Relaxed point defects in HfO2Se4W2 (P-3m1)

Each is one defect in a periodic cell, named by the atoms that it adds and removes. Nearby atoms may have rearranged, and its site needn't be the most stable one. Unless it was free, the lattice is the bulk crystal's, which may come from another functional.

W in place of one Se atom (Hf9O18Se35W19, charge +1, atomic moments summing to 0.9 μB), loosely relaxed in r2SCAN+rVV10:
81
Lattice="9.8194 0 0 4.9097 8.5039 0 0 0 17.7529" pbc="T T T"
Hf -0.001 -0.001 0.011
Hf 3.273 -0.001 0.012
Hf 6.546 0 0.018
Hf 1.636 2.835 0.012
Hf 4.91 2.834 0.017
Hf 8.182 2.834 0.015
Hf 3.273 5.669 0.018
Hf 6.546 5.668 0.015
Hf 9.819 5.669 0.018
O 3.272 1.888 0.945
O 6.546 1.89 0.95
O 9.819 1.888 0.945
O 4.91 4.724 0.95
O 8.181 4.723 0.948
O 11.455 4.722 0.948
O 6.545 7.559 0.945
O 9.818 7.559 0.948
O 13.093 7.559 0.949
Se 1.647 0.953 3.855
Se 11.461 6.616 3.94
Se 4.936 0.938 3.973
Se 8.188 0.937 3.981
Se 3.28 3.805 3.969
Se 6.556 3.788 3.983
Se 9.823 3.798 3.967
Se 4.901 6.623 3.979
Se 8.205 6.611 3.968
W 3.187 1.843 5.618
W 6.549 1.895 5.642
W 9.901 1.86 5.625
W 4.914 4.723 5.645
W 11.452 4.752 5.631
W 9.845 7.541 5.633
W 13.067 7.546 5.64
W 6.56 7.635 5.621
W 8.179 4.722 5.657
Se 4.882 0.926 7.296
Se 8.217 0.939 7.308
Se 3.237 3.765 7.298
Se 6.549 3.783 7.325
Se 9.863 3.757 7.318
Se 11.463 6.617 7.325
Se 4.921 6.652 7.31
Se 8.185 6.664 7.32
W 1.663 0.946 7.432
Se 3.249 1.875 10.462
Se 6.54 1.884 10.464
Se 9.827 1.878 10.468
Se 4.902 4.72 10.464
Se 8.175 4.718 10.465
Se 11.449 4.722 10.467
Se 6.541 7.569 10.467
Se 9.815 7.553 10.467
Se 13.084 7.554 10.468
W 4.907 0.944 12.128
W 8.182 0.944 12.131
W 3.27 3.779 12.129
W 6.544 3.779 12.13
W 9.822 3.781 12.133
W 4.907 6.616 12.131
W 8.184 6.616 12.133
W 11.456 6.615 12.136
W 1.635 0.944 12.152
Se 3.271 1.888 13.808
Se 6.538 1.885 13.8
Se 9.807 1.888 13.809
Se 4.902 4.719 13.8
Se 8.175 4.719 13.802
Se 11.451 4.718 13.805
Se 6.54 7.548 13.81
Se 9.812 7.557 13.805
Se 13.087 7.555 13.806
O 1.637 0.945 16.838
O 4.911 0.945 16.842
O 8.181 0.945 16.842
O 3.274 3.78 16.843
O 6.546 3.779 16.842
O 9.818 3.78 16.842
O 4.909 6.613 16.841
O 8.183 6.613 16.841
O 11.456 6.614 16.844

W in place of one Se atom (Hf9O18Se35W19, charge -1, atomic moments summing to 0.8 μB), loosely relaxed in r2SCAN+rVV10:
81
Lattice="9.8194 0 0 4.9097 8.5039 0 0 0 17.7529" pbc="T T T"
Hf 1.633 2.829 0.033
Hf 4.905 2.829 0.023
Hf 3.269 5.663 0.024
Hf 9.815 5.664 0.048
Hf 8.178 8.498 0.033
Hf 11.451 8.498 0.024
Hf 14.723 8.497 0.009
O 3.272 1.885 0.94
O 6.548 1.89 0.927
O 9.802 1.882 0.921
O 4.914 4.722 0.924
O 8.158 4.708 0.915
O 11.459 4.719 0.944
O 6.534 7.541 0.919
O 9.818 7.56 0.944
O 13.093 7.555 0.933
Se 9.85 3.891 3.798
Se 8.306 6.569 3.799
Se 1.572 0.895 3.95
Se 6.514 3.749 3.948
Se 4.866 0.945 3.998
Se 8.161 0.928 3.956
Se 3.261 3.722 3.997
Se 4.885 6.579 3.953
Se 11.513 6.637 3.964
W 9.739 2.103 5.533
W 6.689 7.354 5.525
W 6.535 1.874 5.63
W 4.901 4.7 5.631
W 8.214 4.729 5.567
W 11.423 4.736 5.615
W 9.823 7.508 5.616
W 3.143 1.8 5.682
W 13.097 7.548 5.679
W 1.032 0.581 7.016
Se 4.839 0.905 7.306
Se 3.211 3.72 7.305
Se 6.561 3.775 7.275
Se 9.818 3.838 7.305
Se 8.234 6.572 7.301
Se 11.464 6.609 7.315
Se 8.209 0.969 7.354
Se 4.951 6.604 7.352
Se 3.295 1.918 10.504
Se 6.569 1.921 10.5
Se 9.856 1.919 10.499
Se 4.939 4.75 10.5
Se 8.209 4.755 10.509
Se 11.484 4.754 10.503
Se 6.578 7.6 10.497
Se 9.849 7.589 10.502
Se 13.121 7.59 10.5
W 1.667 0.979 12.18
W 4.943 0.977 12.174
W 8.217 0.984 12.169
W 3.305 3.816 12.175
W 6.577 3.812 12.176
W 9.856 3.814 12.177
W 4.948 6.649 12.169
W 11.488 6.648 12.173
W 8.217 6.654 12.177
Se 3.302 1.921 13.847
Se 6.573 1.916 13.845
Se 9.845 1.918 13.847
Se 4.937 4.756 13.844
Se 8.211 4.755 13.845
Se 11.484 4.756 13.847
Se 6.573 7.589 13.847
Se 9.849 7.589 13.847
Se 13.123 7.59 13.836
O 1.638 0.943 16.846
O 4.904 0.937 16.846
O 8.174 0.932 16.826
O 3.266 3.774 16.846
O 6.533 3.767 16.816
O 9.825 3.783 16.846
O 4.895 6.609 16.824
O 8.193 6.613 16.843
O 11.447 6.606 16.852
Hf 8.176 2.828 17.744
Hf 6.54 5.662 17.738
